Relaxed structures from a DFT study of Ge on Ru's site at the prismatic ⟨a⟩ edge dislocation in Ru (P63/mmc)

They can include metastable forms and reference structures, such as a clean host or a free molecule. Learned potentials proposed many of the starting structures, and made any amorphous part.

The defect in the dipole's cell (GeRu647), relaxed in PBEsol with the first 420 atoms held:
648
Lattice="36.5623 0 0 1.2785 27.9945 0 0 0 8.4954" pbc="T T T"
Ru 24.765 1.202 0.001
Ru 27.54 1.221 0.001
Ru 21.99 1.262 0.001
Ru 30.333 1.317 0.001
Ru 19.19 1.385 0.001
Ru 33.139 1.44 0.001
Ru 16.396 1.511 0.001
Ru 13.59 1.647 0.001
Ru 35.95 1.571 0.001
Ru 2.203 1.706 0.001
Ru 5.069 1.844 0.001
Ru 10.767 1.772 0.001
Ru 7.897 1.909 0.001
Ru 26.142 3.534 0.001
Ru 20.654 3.629 0.001
Ru 23.401 3.554 0.001
Ru 28.887 3.576 0.001
Ru 17.89 3.741 0.001
Ru 31.65 3.666 0.001
Ru 34.426 3.784 0.001
Ru 0.657 3.914 0.001
Ru 15.121 3.865 0.001
Ru 12.313 3.998 0.001
Ru 3.474 4.056 0.001
Ru 9.509 4.143 0.001
Ru 6.395 4.243 0.001
Ru 22.066 5.915 0.001
Ru 24.777 5.869 0.001
Ru 27.488 5.876 0.001
Ru 30.207 5.932 0.001
Ru 19.352 6 0.001
Ru 32.933 6.026 0.001
Ru 16.627 6.112 0.001
Ru 35.669 6.143 0.001
Ru 13.882 6.231 0.001
Ru 1.887 6.271 0.001
Ru 4.671 6.44 0
Ru 8.126 6.424 0.002
Ru 11.076 6.373 0.001
Ru 20.774 8.295 0.001
Ru 18.115 8.397 0.001
Ru 34.137 8.417 0.001
Ru 15.479 8.521 0.001
Ru 36.764 8.554 0.001
Ru 2.775 8.739 0.001
Ru 12.884 8.674 0.001
Ru 5.314 8.927 0
Ru 10.343 8.872 0.001
Ru 7.816 8.973 0
Ru 16.89 10.828 0.001
Ru 1.378 11.002 0.001
Ru 14.286 10.968 0.001
Ru 11.699 11.111 0
Ru 3.963 11.15 0
Ru 9.12 11.232 0
Ru 6.54 11.268 0
Ru 15.657 13.281 0.001
Ru 2.6 13.446 0.001
Ru 13.059 13.422 0.001
Ru 10.453 13.534 0
Ru 5.211 13.555 0
Ru 7.834 13.588 0
Ru 14.404 15.726 0.001
Ru 3.868 15.844 0.001
Ru 11.784 15.834 0.001
Ru 6.508 15.903 0
Ru 9.151 15.898 0
Ru 15.769 18.034 0.001
Ru 2.503 18.141 0.001
Ru 13.133 18.141 0.001
Ru 5.159 18.216 0.001
Ru 7.822 18.243 0
Ru 10.483 18.217 0.001
Ru 17.189 20.329 0.001
Ru 1.092 20.422 0.001
Ru 14.523 20.439 0.001
Ru 3.776 20.514 0.001
Ru 11.845 20.524 0.001
Ru 6.469 20.566 0.001
Ru 9.158 20.57 0.001
Ru 15.982 22.708 0.001
Ru 2.343 22.786 0.001
Ru 13.249 22.813 0.001
Ru 5.077 22.868 0.001
Ru 7.804 22.904 0.001
Ru 10.526 22.884 0.001
Ru 20.261 24.809 0.001
Ru 17.467 24.945 0.001
Ru 34.643 24.894 0.001
Ru 37.432 25.022 0.001
Ru 3.651 25.136 0.001
Ru 14.694 25.067 0.001
Ru 6.417 25.216 0.001
Ru 9.171 25.229 0.001
Ru 11.925 25.176 0.001
Ru 21.782 27.03 0.001
Ru 30.282 26.962 0.001
Ru 33.114 27.098 0.001
Ru 18.981 27.157 0.001
Ru 35.924 27.229 0.001
Ru 16.175 27.292 0.001
Ru 2.173 27.36 0.001
Ru 13.38 27.418 0.001
Ru 4.981 27.483 0.001
Ru 10.567 27.534 0.001
Ru 7.786 27.562 0.001
Ru 26.152 0.435 2.125
Ru 23.372 0.461 2.125
Ru 28.958 0.516 2.125
Ru 20.559 0.578 2.125
Ru 31.766 0.639 2.125
Ru 17.763 0.703 2.125
Ru 14.957 0.839 2.125
Ru 34.579 0.771 2.125
Ru 0.827 0.902 2.125
Ru 3.659 1.037 2.125
Ru 12.157 0.965 2.125
Ru 6.496 1.134 2.125
Ru 9.307 1.102 2.125
Ru 22.014 2.82 2.125
Ru 24.768 2.768 2.125
Ru 27.522 2.782 2.125
Ru 19.245 2.928 2.125
Ru 30.288 2.863 2.125
Ru 16.472 3.05 2.125
Ru 33.07 2.978 2.125
Ru 35.86 3.106 2.125
Ru 2.108 3.243 2.125
Ru 13.678 3.187 2.125
Ru 10.872 3.315 2.124
Ru 4.968 3.399 2.125
Ru 7.934 3.515 2.124
Ru 23.413 5.112 2.125
Ru 26.134 5.093 2.125
Ru 28.861 5.13 2.125
Ru 20.689 5.183 2.125
Ru 31.595 5.213 2.125
Ru 17.957 5.288 2.125
Ru 34.339 5.323 2.125
Ru 0.541 5.446 2.125
Ru 15.217 5.404 2.125
Ru 12.43 5.527 2.125
Ru 3.346 5.568 2.125
Ru 6.318 5.638 2.125
Ru 9.603 5.611 2.124
Ru 19.414 7.556 2.125
Ru 16.748 7.666 2.125
Ru 35.508 7.695 2.125
Ru 1.57 7.84 2.125
Ru 14.112 7.795 2.125
Ru 4.108 8.04 2.125
Ru 6.596 8.019 2.122
Ru 11.534 7.96 2.124
Ru 9.025 8.075 2.125
Ru 18.169 9.961 2.125
Ru 15.552 10.085 2.125
Ru 36.681 10.11 2.125
Ru 12.957 10.219 2.124
Ru 2.706 10.267 2.124
Ru 5.28 10.43 2.124
Ru 10.38 10.374 2.124
Ru 7.823 10.495 2.124
Ru 16.926 12.399 2.125
Ru 14.328 12.541 2.125
Ru 1.331 12.571 2.125
Ru 3.927 12.704 2.124
Ru 11.735 12.678 2.124
Ru 6.529 12.803 2.124
Ru 9.135 12.777 2.124
Ru 15.679 14.852 2.125
Ru 2.579 14.997 2.124
Ru 13.073 14.981 2.124
Ru 5.198 15.096 2.124
Ru 7.83 15.126 2.124
Ru 10.457 15.081 2.124
Ru 14.427 17.294 2.125
Ru 3.847 17.399 2.124
Ru 11.796 17.395 2.124
Ru 6.497 17.454 2.124
Ru 9.149 17.451 2.124
Ru 15.822 19.598 2.125
Ru 2.46 19.695 2.125
Ru 13.163 19.7 2.124
Ru 5.136 19.769 2.124
Ru 7.815 19.795 2.124
Ru 10.493 19.772 2.124
Ru 17.312 21.883 2.125
Ru 1.005 21.973 2.125
Ru 14.585 21.995 2.125
Ru 3.73 22.066 2.125
Ru 6.45 22.121 2.124
Ru 9.16 22.127 2.124
Ru 11.872 22.081 2.124
Ru 18.818 24.131 2.125
Ru 36.076 24.216 2.125
Ru 2.289 24.333 2.125
Ru 16.049 24.255 2.125
Ru 5.052 24.422 2.124
Ru 10.537 24.442 2.125
Ru 13.284 24.367 2.125
Ru 7.796 24.463 2.124
Ru 20.35 26.348 2.125
Ru 34.553 26.429 2.125
Ru 17.544 26.485 2.125
Ru 14.748 26.611 2.125
Ru 37.363 26.559 2.125
Ru 3.606 26.682 2.125
Ru 11.949 26.733 2.125
Ru 6.4 26.777 2.125
Ru 9.174 26.795 2.124
Ru 24.765 1.202 4.249
Ru 27.54 1.221 4.249
Ru 21.99 1.262 4.249
Ru 30.333 1.317 4.249
Ru 19.19 1.385 4.249
Ru 33.139 1.44 4.249
Ru 16.396 1.511 4.249
Ru 13.59 1.647 4.249
Ru 35.95 1.571 4.249
Ru 2.203 1.706 4.249
Ru 5.069 1.844 4.248
Ru 10.767 1.772 4.249
Ru 7.897 1.909 4.248
Ru 26.142 3.534 4.249
Ru 20.654 3.629 4.249
Ru 23.401 3.554 4.249
Ru 28.887 3.576 4.249
Ru 17.89 3.741 4.249
Ru 31.65 3.666 4.249
Ru 34.426 3.784 4.249
Ru 0.657 3.914 4.249
Ru 15.121 3.864 4.249
Ru 12.313 3.998 4.249
Ru 3.474 4.056 4.248
Ru 9.509 4.143 4.249
Ru 6.395 4.243 4.249
Ru 22.066 5.915 4.249
Ru 24.777 5.869 4.249
Ru 27.488 5.876 4.249
Ru 30.207 5.932 4.249
Ru 19.352 6 4.249
Ru 32.933 6.026 4.249
Ru 16.627 6.112 4.249
Ru 35.669 6.143 4.249
Ru 13.882 6.231 4.248
Ru 1.887 6.271 4.248
Ru 4.671 6.439 4.248
Ru 8.126 6.424 4.25
Ru 11.076 6.373 4.249
Ru 20.774 8.295 4.249
Ru 18.115 8.397 4.249
Ru 34.137 8.417 4.249
Ru 15.479 8.521 4.249
Ru 36.764 8.554 4.249
Ru 2.775 8.739 4.248
Ru 12.884 8.674 4.248
Ru 5.314 8.927 4.248
Ru 10.343 8.872 4.249
Ru 7.816 8.973 4.247
Ru 16.89 10.828 4.249
Ru 1.378 11.002 4.248
Ru 14.286 10.968 4.249
Ru 11.699 11.111 4.248
Ru 3.963 11.15 4.248
Ru 9.12 11.232 4.248
Ru 6.54 11.268 4.248
Ru 15.657 13.281 4.249
Ru 2.6 13.446 4.248
Ru 13.059 13.422 4.248
Ru 10.453 13.534 4.248
Ru 5.211 13.555 4.248
Ru 7.834 13.588 4.248
Ru 14.404 15.726 4.248
Ru 3.868 15.844 4.248
Ru 11.784 15.834 4.248
Ru 6.508 15.903 4.248
Ru 9.151 15.898 4.248
Ru 15.769 18.034 4.249
Ru 2.503 18.141 4.248
Ru 13.133 18.141 4.248
Ru 5.159 18.216 4.248
Ru 7.822 18.243 4.248
Ru 10.483 18.217 4.248
Ru 17.189 20.329 4.249
Ru 1.092 20.422 4.249
Ru 14.523 20.439 4.248
Ru 3.776 20.514 4.248
Ru 11.845 20.524 4.248
Ru 6.469 20.566 4.248
Ru 9.158 20.57 4.248
Ru 15.982 22.708 4.249
Ru 2.343 22.786 4.249
Ru 13.249 22.813 4.248
Ru 5.077 22.868 4.248
Ru 7.804 22.904 4.248
Ru 10.526 22.884 4.248
Ru 20.261 24.809 4.249
Ru 17.467 24.945 4.249
Ru 34.643 24.894 4.249
Ru 37.432 25.022 4.249
Ru 3.651 25.136 4.249
Ru 14.694 25.067 4.249
Ru 6.417 25.216 4.248
Ru 9.171 25.229 4.248
Ru 11.925 25.176 4.248
Ru 21.782 27.03 4.249
Ru 30.282 26.962 4.249
Ru 33.114 27.098 4.249
Ru 18.981 27.157 4.249
Ru 35.924 27.229 4.249
Ru 16.175 27.292 4.249
Ru 2.173 27.36 4.249
Ru 13.38 27.418 4.249
Ru 4.981 27.483 4.249
Ru 10.567 27.534 4.248
Ru 7.786 27.562 4.248
Ru 26.152 0.435 6.373
Ru 23.372 0.461 6.373
Ru 28.958 0.516 6.373
Ru 20.559 0.578 6.373
Ru 31.766 0.639 6.373
Ru 17.763 0.703 6.373
Ru 14.957 0.839 6.372
Ru 34.579 0.771 6.373
Ru 0.827 0.902 6.372
Ru 3.659 1.037 6.372
Ru 12.157 0.965 6.373
Ru 6.496 1.134 6.372
Ru 9.307 1.102 6.372
Ru 22.014 2.82 6.373
Ru 24.768 2.768 6.373
Ru 27.522 2.782 6.373
Ru 19.245 2.928 6.373
Ru 30.288 2.863 6.373
Ru 16.472 3.05 6.373
Ru 33.07 2.978 6.373
Ru 35.86 3.106 6.372
Ru 2.108 3.243 6.372
Ru 13.678 3.187 6.373
Ru 10.872 3.315 6.372
Ru 4.968 3.399 6.372
Ru 7.934 3.515 6.372
Ru 23.413 5.112 6.373
Ru 26.134 5.093 6.373
Ru 28.861 5.13 6.373
Ru 20.689 5.183 6.373
Ru 31.595 5.213 6.373
Ru 17.957 5.288 6.373
Ru 34.339 5.323 6.372
Ru 0.541 5.446 6.372
Ru 15.217 5.404 6.373
Ru 12.43 5.527 6.373
Ru 3.346 5.568 6.373
Ru 6.318 5.638 6.373
Ru 9.602 5.611 6.372
Ru 19.414 7.556 6.373
Ru 16.748 7.666 6.373
Ru 35.508 7.695 6.373
Ru 1.57 7.84 6.373
Ru 14.112 7.795 6.372
Ru 4.108 8.04 6.372
Ru 6.596 8.019 6.37
Ru 11.534 7.96 6.372
Ru 9.025 8.075 6.372
Ru 18.169 9.961 6.373
Ru 15.552 10.085 6.372
Ru 36.681 10.11 6.372
Ru 12.957 10.219 6.372
Ru 2.706 10.267 6.372
Ru 5.28 10.43 6.371
Ru 10.38 10.374 6.372
Ru 7.823 10.495 6.371
Ru 16.926 12.399 6.372
Ru 14.328 12.541 6.372
Ru 1.331 12.571 6.372
Ru 3.927 12.704 6.372
Ru 11.735 12.678 6.372
Ru 6.529 12.803 6.371
Ru 9.135 12.777 6.371
Ru 15.679 14.852 6.372
Ru 2.579 14.997 6.372
Ru 13.073 14.981 6.372
Ru 5.198 15.096 6.371
Ru 7.83 15.126 6.372
Ru 10.457 15.081 6.371
Ru 14.427 17.294 6.372
Ru 3.847 17.399 6.372
Ru 11.796 17.395 6.372
Ru 6.497 17.454 6.372
Ru 9.149 17.451 6.372
Ru 15.822 19.598 6.372
Ru 2.46 19.695 6.372
Ru 13.163 19.7 6.372
Ru 5.136 19.769 6.372
Ru 7.815 19.795 6.372
Ru 10.493 19.772 6.372
Ru 17.312 21.883 6.372
Ru 1.005 21.973 6.372
Ru 14.585 21.995 6.372
Ru 3.73 22.066 6.372
Ru 6.45 22.121 6.372
Ru 9.16 22.127 6.372
Ru 11.872 22.081 6.372
Ru 18.818 24.131 6.372
Ru 36.076 24.216 6.373
Ru 2.289 24.333 6.372
Ru 16.049 24.255 6.372
Ru 5.052 24.422 6.372
Ru 10.537 24.442 6.372
Ru 13.284 24.367 6.372
Ru 7.796 24.463 6.372
Ru 20.35 26.348 6.372
Ru 34.553 26.429 6.373
Ru 17.544 26.485 6.372
Ru 14.748 26.611 6.372
Ru 37.363 26.559 6.372
Ru 3.606 26.682 6.372
Ru 11.949 26.733 6.372
Ru 6.4 26.777 6.372
Ru 9.174 26.795 6.372
Ru 23.444 8.224 0.001
Ru 26.122 8.199 0.001
Ru 28.802 8.226 0.001
Ru 31.477 8.304 0.002
Ru 24.786 10.542 0.003
Ru 27.44 10.54 0.001
Ru 22.142 10.601 0.001
Ru 30.091 10.596 0.003
Ru 19.509 10.703 0.002
Ru 32.725 10.704 0.001
Ru 35.343 10.842 0.001
Ru 23.479 12.916 0.001
Ru 26.105 12.863 0
Ru 28.741 12.895 0
Ru 20.865 13.018 0.002
Ru 31.357 13.002 0.002
Ru 18.257 13.145 0.002
Ru 33.964 13.14 0.002
Ru 36.562 13.297 0.001
Ru 22.204 15.319 0
Ru 32.604 15.427 0.001
Ru 19.612 15.457 0.001
Ru 17.012 15.596 0.002
Ru 35.199 15.59 0.001
Ru 1.245 15.732 0.001
Ru 23.566 17.625 0.006
Ru 31.23 17.73 0.006
Ru 20.987 17.777 0.003
Ru 18.39 17.91 0.002
Ru 33.816 17.888 0.003
Ru 36.428 18.024 0.002
Ru 24.925 19.916 0.034
Ru 29.833 19.96 0.017
Ru 19.829 20.2 0.002
Ru 34.992 20.303 0.002
Ru 24.321 22.383 0.004
Ru 27.602 22.365 0.015
Ru 30.595 22.43 0.002
Ru 21.504 22.469 0.001
Ru 18.72 22.591 0.001
Ru 33.398 22.553 0.001
Ru 36.162 22.677 0.001
Ru 25.994 24.484 0
Ru 28.969 24.594 0.002
Ru 23.065 24.684 0
Ru 31.83 24.756 0.001
Ru 24.631 26.895 0.001
Ru 27.442 26.862 0.001
Ru 24.78 7.427 2.125
Ru 27.47 7.431 2.125
Ru 22.091 7.471 2.125
Ru 30.161 7.484 2.125
Ru 32.847 7.575 2.125
Ru 23.453 9.779 2.125
Ru 26.114 9.75 2.125
Ru 28.779 9.777 2.125
Ru 20.804 9.856 2.125
Ru 31.434 9.858 2.125
Ru 34.069 9.975 2.125
Ru 24.793 12.107 2.125
Ru 27.43 12.09 2.125
Ru 22.154 12.162 2.125
Ru 30.061 12.163 2.125
Ru 19.535 12.271 2.125
Ru 32.69 12.265 2.125
Ru 35.297 12.41 2.125
Ru 26.086 14.384 2.125
Ru 28.739 14.424 2.126
Ru 23.488 14.472 2.125
Ru 20.879 14.577 2.125
Ru 31.332 14.562 2.125
Ru 18.282 14.717 2.125
Ru 33.936 14.703 2.125
Ru 36.533 14.86 2.125
Ge 27.404 16.667 2.126
Ru 24.841 16.76 2.125
Ru 29.955 16.847 2.126
Ru 22.264 16.886 2.125
Ru 19.66 17.03 2.125
Ru 32.539 16.996 2.125
Ru 17.049 17.167 2.125
Ru 35.151 17.156 2.125
Ru 1.211 17.294 2.125
Ru 23.611 19.125 2.125
Ru 26.184 19.054 2.126
Ru 28.589 19.118 2.125
Ru 21.069 19.329 2.125
Ru 31.16 19.256 2.125
Ru 33.73 19.448 2.125
Ru 18.464 19.474 2.125
Ru 36.361 19.582 2.125
Ru 22.853 21.626 2.125
Ru 25.759 21.564 2.122
Ru 29.281 21.559 2.126
Ru 32.058 21.727 2.125
Ru 20.052 21.765 2.125
Ru 34.832 21.856 2.125
Ru 27.527 23.759 2.125
Ru 24.421 23.868 2.125
Ru 30.468 23.948 2.126
Ru 21.625 23.998 2.125
Ru 33.281 24.085 2.125
Ru 26.042 26.088 2.125
Ru 23.168 26.227 2.125
Ru 28.869 26.152 2.125
Ru 31.738 26.295 2.125
Ru 23.444 8.224 4.249
Ru 26.122 8.199 4.25
Ru 28.802 8.226 4.25
Ru 31.478 8.304 4.249
Ru 24.786 10.542 4.248
Ru 27.44 10.54 4.249
Ru 22.142 10.601 4.249
Ru 30.091 10.597 4.247
Ru 19.509 10.703 4.249
Ru 32.725 10.704 4.249
Ru 35.343 10.842 4.248
Ru 23.479 12.916 4.249
Ru 20.865 13.017 4.248
Ru 31.357 13.002 4.249
Ru 18.258 13.145 4.249
Ru 33.964 13.14 4.248
Ru 36.562 13.297 4.248
Ru 32.604 15.427 4.249
Ru 19.612 15.457 4.249
Ru 17.012 15.597 4.248
Ru 35.199 15.59 4.249
Ru 1.245 15.731 4.248
Ru 23.566 17.625 4.245
Ru 31.23 17.73 4.245
Ru 20.987 17.777 4.247
Ru 18.39 17.91 4.248
Ru 33.815 17.888 4.247
Ru 36.428 18.024 4.248
Ru 24.925 19.917 4.216
Ru 29.833 19.96 4.233
Ru 19.829 20.201 4.248
Ru 34.992 20.303 4.248
Ru 24.322 22.382 4.246
Ru 27.603 22.364 4.235
Ru 30.595 22.43 4.248
Ru 21.504 22.469 4.249
Ru 18.721 22.591 4.249
Ru 33.398 22.553 4.25
Ru 36.162 22.676 4.249
Ru 28.969 24.594 4.249
Ru 31.83 24.756 4.25
Ru 24.631 26.895 4.249
Ru 27.443 26.862 4.25
Ru 26.105 12.863 4.251
Ru 28.741 12.894 4.251
Ru 24.807 15.22 4.256
Ru 27.405 15.179 4.285
Ru 22.204 15.32 4.251
Ru 30.006 15.294 4.253
Ru 26.128 17.505 4.275
Ru 28.651 17.575 4.276
Ru 22.414 20.04 4.252
Ru 27.352 19.995 4.349
Ru 32.368 20.159 4.251
Ru 25.994 24.484 4.251
Ru 23.065 24.684 4.25
Ru 24.779 7.426 6.373
Ru 27.47 7.431 6.373
Ru 22.092 7.471 6.373
Ru 30.162 7.483 6.373
Ru 32.847 7.575 6.373
Ru 23.453 9.778 6.373
Ru 26.114 9.752 6.373
Ru 28.779 9.779 6.373
Ru 20.803 9.855 6.373
Ru 31.434 9.856 6.373
Ru 34.07 9.973 6.373
Ru 24.783 12.093 6.373
Ru 27.43 12.088 6.373
Ru 30.071 12.148 6.373
Ru 22.152 12.162 6.373
Ru 19.534 12.27 6.373
Ru 32.692 12.266 6.373
Ru 35.299 12.408 6.372
Ru 26.095 14.397 6.373
Ru 28.737 14.431 6.373
Ru 23.485 14.461 6.373
Ru 20.878 14.575 6.373
Ru 31.337 14.551 6.373
Ru 18.28 14.716 6.373
Ru 33.937 14.701 6.373
Ru 36.535 14.859 6.373
Ru 27.401 16.723 6.373
Ru 24.814 16.759 6.373
Ru 29.983 16.84 6.373
Ru 22.242 16.888 6.373
Ru 19.654 17.03 6.373
Ru 32.56 16.996 6.373
Ru 17.049 17.168 6.373
Ru 35.156 17.156 6.373
Ru 1.212 17.294 6.372
Ru 26.11 19.013 6.372
Ru 23.602 19.128 6.373
Ru 28.644 19.058 6.373
Ru 21.058 19.322 6.373
Ru 31.168 19.255 6.373
Ru 33.738 19.442 6.373
Ru 18.462 19.474 6.373
Ru 36.363 19.582 6.373
Ru 22.858 21.625 6.372
Ru 25.788 21.558 6.374
Ru 29.259 21.55 6.374
Ru 32.05 21.725 6.373
Ru 20.054 21.764 6.373
Ru 34.831 21.856 6.373
Ru 27.532 23.746 6.372
Ru 24.426 23.853 6.372
Ru 30.464 23.938 6.373
Ru 21.625 23.998 6.372
Ru 33.281 24.085 6.373
Ru 26.04 26.087 6.373
Ru 23.17 26.226 6.373
Ru 28.871 26.15 6.373
Ru 31.735 26.292 6.373
Ru 27.351 19.995 8.398
Ru 24.807 15.22 8.49
Ru 27.405 15.179 8.461
Ru 30.006 15.293 8.492
Ru 26.128 17.505 8.472
Ru 28.65 17.576 8.47
Ru 22.415 20.041 8.494
Ru 32.368 20.159 8.495
